Relaxed structures from a DFT study of interstitial Al in GeSi3 (P-4m2)

They can include metastable forms and reference structures, such as a clean host or a free molecule. Learned potentials proposed many of the starting structures, and made any amorphous part.

A periodic cell (AlGe12Si36, charge +3), relaxed in r2SCAN:
49
Lattice="-3.8855 -7.7711 -5.4926 3.8855 -7.7711 5.4926 -7.7711 3.8855 5.4926" pbc="T T T"
Si -1.937 -9.74 -2.718
Si -5.916 -5.864 -2.664
Si -1.943 -5.845 -2.677
Si -1.967 -11.695 -1.409
Si -5.823 -7.821 -1.376
Si -1.941 -7.817 -1.381
Si -5.797 -3.883 -1.406
Si -1.943 -3.878 -1.381
Ge -0.045 -11.629 0.023
Ge -3.884 -7.783 0.014
Ge 0.001 -7.766 0.013
Ge -7.732 -3.931 0.005
Ge -3.887 -3.911 0.026
Ge -0.007 -3.9 0.021
Ge -0.033 -0.035 0.016
Si -3.852 -9.728 1.391
Si 0.019 -9.692 1.421
Si -7.794 -5.87 1.42
Si -3.86 -5.856 1.404
Si -0.011 -5.838 1.411
Si -3.856 -1.966 1.399
Si 0.018 -1.975 1.435
Si -0.082 -13.591 1.489
Si -7.692 -1.955 1.476
Si -5.823 -9.754 2.697
Si -1.932 -9.736 2.741
Si -5.817 -5.793 2.705
Si 1.929 -5.844 2.744
Si 1.945 -9.724 2.771
Si -1.94 -5.844 2.763
Si -5.739 -1.985 2.814
Si -1.933 -1.966 2.759
Si -5.819 -11.755 4.017
Si -5.834 -7.754 4.041
Si -1.907 -7.802 4.062
Si 1.921 -7.768 4.075
Si -5.823 -3.924 4.126
Si -1.933 -3.908 4.091
Si -5.832 -0.043 4.128
Al -5.839 -9.758 5.519
Ge -3.837 -7.765 5.496
Ge 0 -7.795 5.513
Ge -3.865 -3.897 5.497
Ge -0.007 -3.895 5.503
Ge -3.877 -0.024 5.508
Si -3.907 -5.827 6.906
Si 0.002 -5.841 6.875
Si -3.916 -1.965 6.898
Si -1.943 -5.945 8.199

A periodic cell (AlGe12Si36, charge +1), relaxed in r2SCAN:
49
Lattice="-3.8855 -7.7711 -5.4926 3.8855 -7.7711 5.4926 -7.7711 3.8855 5.4926" pbc="T T T"
Al -3.91 -7.771 -2.753
Si -1.944 -9.719 -2.74
Si -5.844 -5.816 -2.739
Si -1.945 -11.654 -1.407
Si -5.823 -3.879 -1.4
Si -1.949 -3.894 -1.442
Si -5.95 -7.777 -1.33
Si -1.873 -7.763 -1.34
Ge -3.878 -11.652 0.004
Ge -7.776 -3.882 -0.01
Ge -3.865 -3.889 -0.011
Ge -3.909 -7.774 0.074
Si -0.008 -13.502 1.318
Si -0.002 -2.04 1.318
Si -3.885 -9.734 1.426
Si 0.006 -9.716 1.416
Si -7.778 -5.797 1.415
Si -3.887 -5.798 1.416
Si 0.004 -5.829 1.424
Si -3.889 -1.958 1.39
Si -7.761 -1.942 1.382
Si -5.83 -9.706 2.741
Si -5.825 -5.81 2.741
Si -5.822 -1.952 2.742
Si -9.699 -1.928 2.725
Si -1.936 -9.712 2.754
Si -1.942 -5.833 2.754
Si 1.935 -5.836 2.779
Si -1.954 -1.97 2.751
Si -5.811 -11.653 4.048
Si -5.778 -7.759 4.042
Si -1.929 -7.774 4.083
Si 1.91 -7.787 4.081
Si -5.821 -3.882 4.089
Si -1.94 -3.899 4.091
Si -5.797 -0.004 4.052
Ge -7.73 -7.667 5.411
Ge -7.754 -0.106 5.409
Ge -3.871 -7.771 5.486
Ge -0.003 -7.781 5.508
Ge -3.886 -3.888 5.5
Ge -7.702 -3.882 5.564
Ge -3.979 -0.01 5.605
Si -3.879 -5.835 6.883
Si 0 -5.833 6.878
Si -3.905 -1.982 6.935
Si -5.811 -5.84 8.232
Si -1.935 -5.829 8.225
Ge -3.879 -3.882 10.922

A periodic cell (AlGe12Si36, charge +2, atomic moments summing to 0.4 μB), relaxed in r2SCAN:
49
Lattice="-3.8855 -7.7711 -5.4926 3.8855 -7.7711 5.4926 -7.7711 3.8855 5.4926" pbc="T T T"
Al -3.906 -7.768 -2.748
Si -5.848 -5.811 -2.741
Si -1.962 -11.662 -1.409
Si -5.815 -3.874 -1.401
Si -1.963 -3.885 -1.428
Si -5.946 -7.772 -1.324
Si -1.857 -7.769 -1.333
Ge -3.882 -11.663 0.01
Ge -7.766 -3.884 -0.015
Ge -3.875 -3.881 0.001
Ge -3.9 -7.778 0.068
Si -0.005 -13.501 1.317
Si -0.004 -2.036 1.321
Si -3.884 -9.745 1.42
Si 0.005 -9.717 1.428
Si -7.767 -5.794 1.408
Si -3.885 -5.8 1.409
Si -0.002 -5.831 1.43
Si -7.755 -1.951 1.377
Si -3.892 -1.939 1.383
Si -5.829 -9.71 2.746
Si -9.708 -5.836 2.748
Si -5.825 -5.825 2.745
Si -5.824 -1.952 2.741
Si -9.694 -1.932 2.729
Si -1.941 -9.708 2.754
Si -1.948 -5.835 2.755
Si 1.944 -5.834 2.762
Si -1.962 -1.964 2.753
Si -5.811 0.001 4.047
Si -5.8 -11.656 4.058
Si -5.783 -7.769 4.059
Si -1.944 -7.774 4.088
Si 1.909 -7.78 4.081
Si -5.805 -3.886 4.074
Si -1.934 -3.902 4.096
Ge -7.747 -7.665 5.409
Ge -7.764 -0.106 5.414
Ge -3.876 -7.771 5.498
Ge -0.011 -7.775 5.493
Ge -3.88 -3.889 5.494
Ge -7.675 -3.887 5.561
Ge -3.996 -0.008 5.596
Si -3.877 -5.83 6.882
Si -0.005 -5.843 6.879
Si -3.891 -1.981 6.921
Si -5.807 -5.831 8.233
Si -1.94 -5.824 8.226
Ge -3.88 -3.88 10.923

A periodic cell (AlGe12Si36, charge +2, atomic moments summing to 0.4 μB), relaxed in r2SCAN:
49
Lattice="-3.8855 -7.7711 -5.4926 3.8855 -7.7711 5.4926 -7.7711 3.8855 5.4926" pbc="T T T"
Si -1.94 -9.734 -2.721
Si -5.924 -5.859 -2.655
Si -1.955 -5.853 -2.686
Si -1.963 -11.687 -1.411
Si -5.829 -7.82 -1.372
Si -1.943 -7.808 -1.379
Si -5.808 -3.879 -1.402
Si -1.938 -3.886 -1.392
Ge -0.035 -11.642 0.015
Ge -7.76 -7.797 0.034
Ge -3.887 -7.787 0.016
Ge 0.003 -7.782 0.014
Ge -7.739 -3.933 0.017
Ge -3.877 -3.905 0.011
Ge -0.003 -3.913 0.02
Ge -0.03 -0.063 0.014
Si -3.873 -9.732 1.396
Si 0.014 -9.709 1.42
Si -7.782 -5.863 1.427
Si -0.007 -5.851 1.409
Si -3.853 -5.847 1.39
Si -3.864 -1.966 1.401
Si 0.008 -1.99 1.431
Si -0.099 -13.62 1.486
Si -7.695 -1.965 1.489
Si -5.824 -9.727 2.73
Si -1.941 -9.733 2.739
Si -5.804 -5.749 2.698
Si 1.951 -9.731 2.761
Si -1.938 -5.844 2.76
Si 1.931 -5.845 2.75
Si -5.74 -1.965 2.823
Si -1.941 -1.965 2.762
Si -5.82 -11.761 4.018
Si -5.829 -7.705 4.026
Si -1.917 -7.799 4.067
Si 1.928 -7.781 4.072
Si -5.815 -3.903 4.127
Si -1.935 -3.906 4.089
Si -5.82 -0.029 4.13
Al -5.842 -9.743 5.507
Ge -3.847 -7.766 5.495
Ge 0.004 -7.802 5.501
Ge -3.858 -3.902 5.509
Ge -0.006 -3.899 5.502
Si 0.006 -5.851 6.87
Si -3.9 -5.839 6.898
Si -3.904 -1.968 6.913
Si -1.935 -5.952 8.191

A periodic cell (AlGe12Si36, charge +2, atomic moments summing to 0.4 μB), relaxed in r2SCAN:
49
Lattice="-3.8855 -7.7711 -5.4926 3.8855 -7.7711 5.4926 -7.7711 3.8855 5.4926" pbc="T T T"
Si -5.819 -5.828 -2.701
Si -1.91 -5.921 -2.646
Si -2.034 -11.663 -1.476
Si -5.804 -7.783 -1.395
Si -5.8 -3.894 -1.369
Si -1.915 -3.895 -1.353
Si -1.941 -7.883 -1.322
Ge -0.089 -11.666 -0.074
Ge -3.885 -11.664 0.034
Ge -7.737 -7.782 0.014
Ge -3.896 -7.786 0.04
Ge -11.606 -3.896 0.028
Ge -7.756 -3.916 0.015
Ge -3.871 -3.901 0.039
Si 0.007 -13.624 1.437
Si -3.863 -9.724 1.42
Si 0.022 -9.711 1.416
Si -7.74 -5.854 1.413
Si -3.859 -5.848 1.417
Si 0.024 -5.831 1.389
Si -7.729 -1.977 1.417
Si -3.859 -1.964 1.424
Si 0.002 -1.949 1.413
Si -9.697 -5.834 2.726
Si -1.907 -5.798 2.73
Si -1.92 -9.756 2.758
Si -5.801 -9.746 2.763
Si 1.979 -9.64 2.842
Si -5.799 -5.825 2.755
Si -5.792 -1.943 2.775
Si -1.924 -1.949 2.769
Si -1.786 -7.768 3.989
Si -5.804 -11.676 4.098
Si -5.785 -7.782 4.065
Si -5.801 -3.894 4.091
Si -1.92 -3.89 4.1
Si -5.784 -0.013 4.1
Si 1.965 -7.677 4.168
Ge -3.713 -7.785 5.42
Ge 0.02 -7.784 5.548
Ge -7.727 -3.89 5.502
Ge -3.866 -3.878 5.499
Ge -7.712 0.001 5.501
Al -5.793 -7.78 6.866
Si -3.841 -5.814 6.907
Si 0.027 -5.832 6.915
Si -3.851 -1.945 6.903
Si -5.806 -1.949 8.22
Si -1.904 -5.851 8.272

A periodic cell (AlGe12Si36, charge +1), relaxed in r2SCAN:
49
Lattice="-3.8855 -7.7711 -5.4926 3.8855 -7.7711 5.4926 -7.7711 3.8855 5.4926" pbc="T T T"
Si -1.943 -9.707 -2.738
Si -5.917 -5.84 -2.67
Si -1.963 -5.833 -2.702
Si -1.961 -11.659 -1.423
Si -5.841 -7.797 -1.375
Si -1.945 -7.778 -1.388
Si -5.82 -3.862 -1.414
Si -1.933 -3.87 -1.402
Ge -0.034 -11.619 0.007
Ge -7.763 -7.774 0.045
Ge -3.89 -7.764 0.005
Ge -7.746 -3.914 0.01
Ge -3.875 -3.872 -0.013
Ge 0.007 -3.896 0.009
Ge -0.022 -0.057 -0.002
Si -3.896 -9.71 1.386
Si 0.001 -9.689 1.415
Si -7.768 -5.832 1.424
Si -3.852 -5.812 1.367
Si -0.001 -5.833 1.398
Si -0.003 -1.972 1.416
Si -3.877 -1.942 1.398
Si -0.097 -13.607 1.463
Si -7.71 -1.942 1.474
Si -5.83 -9.708 2.741
Si -1.958 -9.706 2.734
Si -1.938 -5.822 2.743
Si 1.936 -5.828 2.747
Si -5.791 -5.713 2.691
Si -5.759 -1.934 2.815
Si -1.95 -1.944 2.757
Si -5.818 -11.757 4.005
Si -5.832 -7.669 4.012
Si -1.927 -7.769 4.064
Si 1.934 -7.776 4.063
Si -5.814 -3.872 4.109
Si -1.944 -3.888 4.084
Si -5.809 -0.006 4.12
Al -5.839 -9.717 5.472
Ge 0.007 -7.783 5.482
Ge -3.855 -7.734 5.486
Ge -7.768 -3.878 5.495
Ge -3.867 -3.891 5.505
Ge -0.007 -3.881 5.493
Si -3.891 -5.826 6.884
Si 0.008 -5.839 6.859
Si -3.896 -1.951 6.907
Si -1.93 -5.945 8.178
Si -5.817 -5.832 8.235

A periodic cell (AlGe24Si72, charge +2, atomic moments summing to 0.4 μB), relaxed in r2SCAN:
97
Lattice="7.7711 0 -10.9852 3.8855 11.6566 -5.4926 7.7711 3.8855 10.9852" pbc="T T T"
Al 11.644 11.66 -13.726
Si 9.715 7.751 -12.369
Si 9.608 11.659 -12.317
Si 13.687 11.656 -12.319
Ge 11.655 7.762 -10.977
Ge 11.647 11.653 -10.917
Si 7.767 2.05 -9.641
Si 11.656 5.827 -9.572
Si 7.773 5.856 -9.569
Si 7.765 9.692 -9.553
Si 11.652 9.684 -9.551
Si 15.538 13.629 -9.558
Si 9.736 1.968 -8.238
Si 9.713 5.827 -8.239
Si 9.706 9.708 -8.223
Si 13.599 9.706 -8.222
Si 13.598 13.597 -8.225
Si 5.828 3.905 -6.874
Si 9.705 3.903 -6.876
Si 5.847 7.762 -6.908
Si 9.712 7.767 -6.885
Si 13.594 7.764 -6.884
Si 5.857 11.656 -6.912
Si 9.714 11.657 -6.889
Si 13.587 11.657 -6.888
Ge 7.768 3.896 -5.484
Ge 11.655 3.889 -5.491
Ge 7.769 7.762 -5.491
Ge 11.652 7.769 -5.489
Ge 15.532 11.649 -5.492
Ge 7.775 11.654 -5.491
Ge 11.649 11.655 -5.489
Si 3.879 1.968 -4.056
Si 7.767 1.978 -4.064
Si 3.888 5.81 -4.074
Si 7.768 5.838 -4.077
Si 11.646 5.834 -4.085
Si 3.883 9.618 -4.149
Si 7.785 9.715 -4.098
Si 11.647 9.718 -4.092
Si 15.533 9.715 -4.088
Si 11.65 13.6 -4.089
Si 15.519 13.603 -4.099
Si 13.592 5.829 -2.753
Si 13.587 9.721 -2.756
Si 5.823 1.94 -2.732
Si 5.829 5.819 -2.742
Si 9.71 5.824 -2.743
Si 5.854 9.679 -2.742
Si 9.714 9.706 -2.743
Si 9.714 13.597 -2.738
Si 13.588 13.594 -2.742
Si 17.452 13.564 -2.743
Si 1.964 3.894 -1.417
Si 5.828 3.886 -1.39
Si 9.7 3.89 -1.397
Si 13.565 3.892 -1.411
Si 5.825 7.751 -1.38
Si 9.704 7.768 -1.401
Si 13.564 7.781 -1.425
Si 9.736 11.654 -1.408
Si 13.595 11.656 -1.401
Ge 15.533 7.872 -0.083
Ge 3.884 3.89 0.003
Ge 7.767 3.884 0.008
Ge 11.641 3.884 0
Ge 7.773 7.762 0.005
Ge 11.646 7.775 -0.002
Ge 11.664 11.655 0.006
Ge 15.531 11.663 -0.004
Ge 7.865 11.651 0.078
Si 3.9 1.944 1.394
Si 7.764 5.826 1.411
Si 11.633 5.831 1.393
Si 7.768 9.687 1.43
Si 11.65 9.715 1.404
Si 11.649 13.602 1.403
Si 13.565 5.857 2.75
Si 13.595 9.704 2.733
Si 9.717 13.599 2.75
Si 13.584 13.585 2.745
Si 5.825 5.826 2.751
Si 9.704 5.827 2.752
Si 9.717 9.692 2.751
Si 5.819 3.887 4.093
Si 9.679 3.886 4.083
Si 9.707 7.764 4.102
Si 9.682 11.65 4.073
Ge 11.651 11.558 5.419
Ge 7.752 3.886 5.498
Ge 7.764 7.77 5.496
Ge 11.645 7.76 5.493
Ge 11.55 3.884 5.571
Si 7.761 5.832 6.898
Si 9.697 5.834 8.239
Si 9.709 9.712 8.225
Ge 7.771 3.886 10.927

A periodic cell (AlGe24Si72, charge +1), relaxed in r2SCAN:
97
Lattice="7.7711 0 -10.9852 3.8855 11.6566 -5.4926 7.7711 3.8855 10.9852" pbc="T T T"
Al 11.647 11.66 -13.734
Si 9.709 7.762 -12.384
Si 9.614 11.657 -12.321
Si 13.686 11.653 -12.325
Ge 11.652 7.766 -10.986
Ge 11.652 11.658 -10.914
Si 7.771 2.041 -9.65
Si 7.768 5.849 -9.585
Si 11.653 5.827 -9.579
Si 7.76 9.694 -9.565
Si 11.651 9.686 -9.557
Si 15.541 13.619 -9.56
Si 9.732 1.971 -8.235
Si 9.708 5.834 -8.244
Si 9.702 9.71 -8.23
Si 13.597 9.711 -8.227
Si 5.818 3.895 -6.89
Si 9.71 3.904 -6.886
Si 5.842 7.757 -6.917
Si 9.707 7.769 -6.891
Si 13.592 7.767 -6.893
Si 5.847 11.658 -6.917
Si 9.709 11.655 -6.895
Si 13.592 11.656 -6.893
Ge 7.762 3.885 -5.493
Ge 11.652 3.886 -5.49
Ge 7.765 7.762 -5.492
Ge 11.65 7.771 -5.492
Ge 15.534 11.648 -5.494
Ge 7.769 11.656 -5.491
Ge 11.648 11.66 -5.496
Si 3.882 9.62 -4.154
Si 3.872 1.961 -4.066
Si 7.763 1.967 -4.06
Si 3.882 5.808 -4.091
Si 7.768 5.824 -4.088
Si 11.643 5.828 -4.093
Si 7.784 9.708 -4.098
Si 11.643 9.719 -4.101
Si 15.533 9.709 -4.092
Si 11.65 13.598 -4.091
Si 15.515 13.592 -4.1
Si 5.823 5.823 -2.753
Si 13.59 5.835 -2.761
Si 13.583 9.724 -2.761
Si 17.45 13.577 -2.752
Si 5.815 1.946 -2.732
Si 9.713 1.945 -2.732
Si 9.708 5.827 -2.743
Si 5.851 9.685 -2.749
Si 9.713 9.711 -2.741
Si 13.586 13.6 -2.74
Si 1.957 3.899 -1.423
Si 5.823 3.89 -1.397
Si 9.708 3.888 -1.396
Si 13.57 3.891 -1.427
Si 5.826 7.753 -1.397
Si 9.706 7.768 -1.403
Si 13.568 7.782 -1.434
Si 9.731 11.657 -1.41
Si 13.597 11.656 -1.407
Ge 15.531 7.864 -0.082
Ge 3.88 3.892 0.001
Ge 7.765 3.886 0.006
Ge 11.652 3.887 0.004
Ge 7.767 7.765 0
Ge 11.65 7.777 -0.005
Ge 11.661 11.653 -0.001
Ge 15.535 11.666 -0.007
Ge 7.856 11.654 0.074
Si 3.892 1.946 1.396
Si 7.764 5.826 1.405
Si 11.633 5.834 1.395
Si 7.767 9.685 1.421
Si 11.648 9.711 1.399
Si 11.652 13.596 1.396
Si 5.826 1.945 2.75
Si 5.824 5.828 2.748
Si 13.57 5.852 2.74
Si 9.709 9.699 2.746
Si 13.596 9.705 2.73
Si 9.717 13.599 2.744
Si 13.588 13.59 2.745
Si 9.702 5.83 2.753
Si 5.814 3.886 4.088
Si 9.679 3.886 4.086
Si 9.708 7.767 4.095
Si 9.683 11.647 4.066
Ge 11.649 11.567 5.416
Ge 7.75 3.885 5.494
Ge 7.763 7.77 5.491
Ge 11.647 7.761 5.492
Ge 11.557 3.886 5.565
Si 7.763 5.829 6.889
Si 9.698 5.839 8.239
Si 9.711 9.721 8.224
Ge 7.764 3.887 10.918

A periodic cell (AlGe12Si36, charge +1), relaxed in r2SCAN:
49
Lattice="-3.8855 -7.7711 -5.4926 3.8855 -7.7711 5.4926 -7.7711 3.8855 5.4926" pbc="T T T"
Si -5.816 -5.869 -2.757
Si -1.944 -9.812 -2.656
Si -1.948 -5.741 -2.657
Si -5.685 -3.874 -1.545
Si -5.815 -7.776 -1.383
Si -1.944 -7.778 -1.383
Si -1.992 -11.776 -1.34
Si -1.956 -3.775 -1.336
Ge -7.595 -3.881 -0.106
Ge -3.879 -7.779 0.033
Ge -3.898 -3.878 0.041
Ge 0.011 -3.88 0.024
Si 0.004 -13.602 1.394
Si -3.886 -9.728 1.409
Si 0.003 -9.711 1.352
Si -7.765 -5.839 1.4
Si -3.889 -5.832 1.409
Si -0.024 -5.823 1.394
Al -9.667 -3.894 1.358
Si -0.017 -1.965 1.426
Si -7.766 -1.919 1.406
Si -3.891 -1.933 1.415
Si -5.826 -9.706 2.741
Si -1.92 -9.671 2.699
Si -5.827 -5.822 2.757
Si -1.948 -5.823 2.753
Si -5.825 -1.939 2.761
Si -1.954 -1.942 2.775
Si -5.796 -11.658 4.047
Si 1.847 -7.781 3.995
Si -5.833 -7.771 4.081
Si -1.939 -7.769 4.079
Si -5.817 -3.883 4.075
Si -1.951 -3.89 4.093
Si -5.841 -0.004 4.094
Ge 3.788 -7.781 5.406
Ge -7.774 -7.783 5.481
Ge -3.886 -7.758 5.489
Ge -0.011 -7.775 5.5
Ge -7.746 -3.875 5.479
Ge -3.89 -3.884 5.496
Ge -0.046 -3.903 5.538
Ge -3.89 -0.013 5.493
Si -3.882 -5.822 6.89
Si -0.004 -5.844 6.909
Si -3.886 -1.954 6.894
Si -1.941 -5.852 8.24
Si -5.84 -5.832 8.205
Si -5.843 -1.951 8.212

A periodic cell (AlGe12Si36, charge +2, net moment 1 μB), relaxed in HSE06:
49
Lattice="-3.8855 -7.7711 -5.4926 3.8855 -7.7711 5.4926 -7.7711 3.8855 5.4926" pbc="T T T"
Al -3.902 -7.768 -2.748
Si -5.851 -5.809 -2.744
Si -1.96 -11.663 -1.406
Si -5.814 -3.873 -1.399
Si -1.965 -3.883 -1.423
Si -5.937 -7.774 -1.329
Si -1.858 -7.77 -1.335
Ge -3.88 -11.664 0.01
Ge -7.763 -3.886 -0.011
Ge -3.877 -3.883 0.001
Ge -3.896 -7.774 0.067
Si -0.002 -13.507 1.319
Si 0 -2.032 1.324
Si -3.885 -9.743 1.415
Si 0.007 -9.714 1.423
Si -7.762 -5.801 1.402
Si -3.883 -5.798 1.408
Si 0.002 -5.831 1.427
Si -7.754 -1.948 1.372
Si -3.895 -1.94 1.38
Si -5.83 -9.71 2.746
Si -1.941 -9.709 2.749
Si -9.7 -5.84 2.747
Si -5.823 -5.822 2.747
Si -5.825 -1.954 2.741
Si -1.965 -1.969 2.749
Si -9.69 -1.928 2.73
Si -1.945 -5.834 2.755
Si 1.947 -5.835 2.762
Si -5.798 -11.655 4.066
Si -5.795 -7.768 4.062
Si -1.945 -7.775 4.088
Si 1.909 -7.78 4.084
Si -5.804 -3.886 4.082
Si -1.933 -3.901 4.101
Si -5.822 -0.004 4.054
Ge -7.754 -7.67 5.418
Ge -7.772 -0.101 5.422
Ge -3.882 -7.768 5.492
Ge -0.011 -7.775 5.492
Ge -3.878 -3.889 5.497
Ge -7.68 -3.884 5.558
Ge -3.99 -0.008 5.582
Si -3.877 -5.833 6.881
Si -0.01 -5.843 6.877
Si -3.89 -1.975 6.914
Si -5.807 -5.831 8.234
Si -1.942 -5.825 8.232
Ge -3.882 -3.882 10.923

A periodic cell (AlGe12Si36, charge +2, net moment 1 μB), relaxed in DD-RSH-CAM:
49
Lattice="-3.8855 -7.7711 -5.4926 3.8855 -7.7711 5.4926 -7.7711 3.8855 5.4926" pbc="T T T"
Al -3.906 -7.768 -2.748
Si -5.848 -5.811 -2.741
Si -1.962 -11.662 -1.409
Si -5.815 -3.874 -1.401
Si -1.963 -3.885 -1.428
Si -5.946 -7.772 -1.324
Si -1.857 -7.769 -1.333
Ge -3.882 -11.663 0.01
Ge -7.766 -3.884 -0.015
Ge -3.875 -3.881 0.001
Ge -3.9 -7.778 0.068
Si -0.005 -13.501 1.317
Si -0.004 -2.036 1.321
Si -3.884 -9.745 1.42
Si 0.005 -9.717 1.428
Si -7.767 -5.794 1.408
Si -3.885 -5.8 1.409
Si -0.002 -5.831 1.43
Si -7.755 -1.951 1.377
Si -3.892 -1.939 1.383
Si -5.829 -9.71 2.746
Si -9.708 -5.836 2.748
Si -5.825 -5.825 2.745
Si -5.824 -1.952 2.741
Si -9.694 -1.932 2.729
Si -1.941 -9.708 2.754
Si -1.948 -5.835 2.755
Si 1.944 -5.834 2.762
Si -1.962 -1.964 2.753
Si -5.811 0.001 4.047
Si -5.8 -11.656 4.058
Si -5.783 -7.769 4.059
Si -1.944 -7.774 4.088
Si 1.909 -7.78 4.081
Si -5.805 -3.886 4.074
Si -1.934 -3.902 4.096
Ge -7.747 -7.665 5.409
Ge -7.764 -0.106 5.414
Ge -3.876 -7.771 5.498
Ge -0.011 -7.775 5.493
Ge -3.88 -3.889 5.494
Ge -7.675 -3.887 5.561
Ge -3.996 -0.008 5.596
Si -3.877 -5.83 6.882
Si -0.005 -5.843 6.879
Si -3.891 -1.981 6.921
Si -5.807 -5.831 8.233
Si -1.94 -5.824 8.226
Ge -3.88 -3.88 10.923

A periodic cell (AlGe12Si36, charge +2, atomic moments summing to 0.4 μB), relaxed in HSE06:
49
Lattice="-3.8855 -7.7711 -5.4926 3.8855 -7.7711 5.4926 -7.7711 3.8855 5.4926" pbc="T T T"
Al -3.906 -7.768 -2.748
Si -5.848 -5.811 -2.741
Si -1.962 -11.662 -1.409
Si -5.815 -3.874 -1.401
Si -1.963 -3.885 -1.428
Si -5.946 -7.772 -1.324
Si -1.857 -7.769 -1.333
Ge -3.882 -11.663 0.01
Ge -7.766 -3.884 -0.015
Ge -3.875 -3.881 0.001
Ge -3.9 -7.778 0.068
Si -0.005 -13.501 1.317
Si -0.004 -2.036 1.321
Si -3.884 -9.745 1.42
Si 0.005 -9.717 1.428
Si -7.767 -5.794 1.408
Si -3.885 -5.8 1.409
Si -0.002 -5.831 1.43
Si -7.755 -1.951 1.377
Si -3.892 -1.939 1.383
Si -5.829 -9.71 2.746
Si -9.708 -5.836 2.748
Si -5.825 -5.825 2.745
Si -5.824 -1.952 2.741
Si -9.694 -1.932 2.729
Si -1.941 -9.708 2.754
Si -1.948 -5.835 2.755
Si 1.944 -5.834 2.762
Si -1.962 -1.964 2.753
Si -5.811 0.001 4.047
Si -5.8 -11.656 4.058
Si -5.783 -7.769 4.059
Si -1.944 -7.774 4.088
Si 1.909 -7.78 4.081
Si -5.805 -3.886 4.074
Si -1.934 -3.902 4.096
Ge -7.747 -7.665 5.409
Ge -7.764 -0.106 5.414
Ge -3.876 -7.771 5.498
Ge -0.011 -7.775 5.493
Ge -3.88 -3.889 5.494
Ge -7.675 -3.887 5.561
Ge -3.996 -0.008 5.596
Si -3.877 -5.83 6.882
Si -0.005 -5.843 6.879
Si -3.891 -1.981 6.921
Si -5.807 -5.831 8.233
Si -1.94 -5.824 8.226
Ge -3.88 -3.88 10.923

A periodic cell (AlGe12Si36, charge +1), relaxed in HSE06:
49
Lattice="-3.8855 -7.7711 -5.4926 3.8855 -7.7711 5.4926 -7.7711 3.8855 5.4926" pbc="T T T"
Al -3.909 -7.771 -2.754
Si -5.846 -5.815 -2.742
Si -1.946 -11.654 -1.41
Si -5.821 -3.879 -1.4
Si -1.952 -3.892 -1.435
Si -5.942 -7.778 -1.33
Si -1.874 -7.766 -1.342
Ge -3.875 -11.655 0.005
Ge -7.771 -3.882 -0.008
Ge -3.869 -3.889 -0.01
Ge -3.905 -7.773 0.073
Si -0.001 -13.506 1.321
Si -0.001 -2.036 1.323
Si -3.886 -9.734 1.423
Si 0.008 -9.714 1.411
Si -7.771 -5.802 1.409
Si -3.882 -5.8 1.415
Si 0.007 -5.83 1.421
Si -3.891 -1.954 1.384
Si -7.758 -1.939 1.379
Si -5.828 -9.709 2.746
Si -9.707 -5.835 2.748
Si -5.822 -5.808 2.742
Si -5.821 -1.955 2.741
Si -1.96 -1.974 2.749
Si -9.692 -1.923 2.728
Si -1.936 -9.714 2.751
Si -1.937 -5.829 2.755
Si 1.94 -5.836 2.774
Si -5.79 -7.757 4.047
Si -5.808 -11.657 4.056
Si -1.936 -7.774 4.082
Si 1.913 -7.784 4.081
Si -5.817 -3.883 4.094
Si -1.939 -3.898 4.099
Si -5.812 -0.009 4.058
Ge -7.741 -7.673 5.415
Ge -7.765 -0.1 5.417
Ge -3.877 -7.767 5.482
Ge -0.007 -7.779 5.5
Ge -3.886 -3.889 5.506
Ge -7.704 -3.881 5.558
Ge -3.979 -0.01 5.592
Si -3.88 -5.837 6.887
Si -0.003 -5.835 6.878
Si -3.898 -1.975 6.93
Si -5.815 -5.838 8.235
Si -1.937 -5.832 8.23
Ge -3.881 -3.882 10.922

A periodic cell (AlGe12Si36, charge +3), relaxed in HSE06:
49
Lattice="-3.8855 -7.7711 -5.4926 3.8855 -7.7711 5.4926 -7.7711 3.8855 5.4926" pbc="T T T"
Si -1.94 -9.737 -2.717
Si -5.921 -5.858 -2.656
Si -1.944 -5.848 -2.679
Si -1.969 -11.693 -1.41
Si -5.823 -7.822 -1.378
Si -1.942 -7.817 -1.379
Si -5.795 -3.875 -1.405
Si -1.946 -3.881 -1.382
Ge -0.045 -11.637 0.019
Ge -3.887 -7.787 0.013
Ge -0.001 -7.768 0.016
Ge -7.731 -3.933 0.006
Ge -3.886 -3.919 0.029
Ge -0.01 -3.904 0.02
Ge -0.035 -0.04 0.021
Si -3.852 -9.731 1.391
Si 0.025 -9.699 1.416
Si -7.798 -5.872 1.419
Si -3.856 -5.864 1.405
Si -0.01 -5.84 1.412
Si -3.855 -1.969 1.395
Si 0.018 -1.98 1.435
Si -0.088 -13.6 1.492
Si -7.686 -1.963 1.483
Si -5.821 -9.741 2.701
Si -1.929 -9.736 2.734
Si -5.819 -5.777 2.698
Si 1.93 -5.84 2.744
Si 1.943 -9.724 2.776
Si -1.937 -5.846 2.765
Si -5.731 -1.983 2.817
Si -1.934 -1.965 2.757
Si -5.822 -11.751 4.018
Si -5.833 -7.736 4.035
Si -1.906 -7.807 4.061
Si 1.922 -7.763 4.075
Si -5.821 -3.921 4.135
Si -1.931 -3.906 4.086
Si -5.835 -0.039 4.127
Al -5.837 -9.752 5.52
Ge -3.837 -7.773 5.495
Ge -0.001 -7.795 5.515
Ge -3.857 -3.895 5.499
Ge -0.009 -3.897 5.502
Ge -3.878 -0.024 5.504
Si -3.914 -5.829 6.904
Si 0.003 -5.84 6.876
Si -3.913 -1.963 6.9
Si -1.946 -5.943 8.195
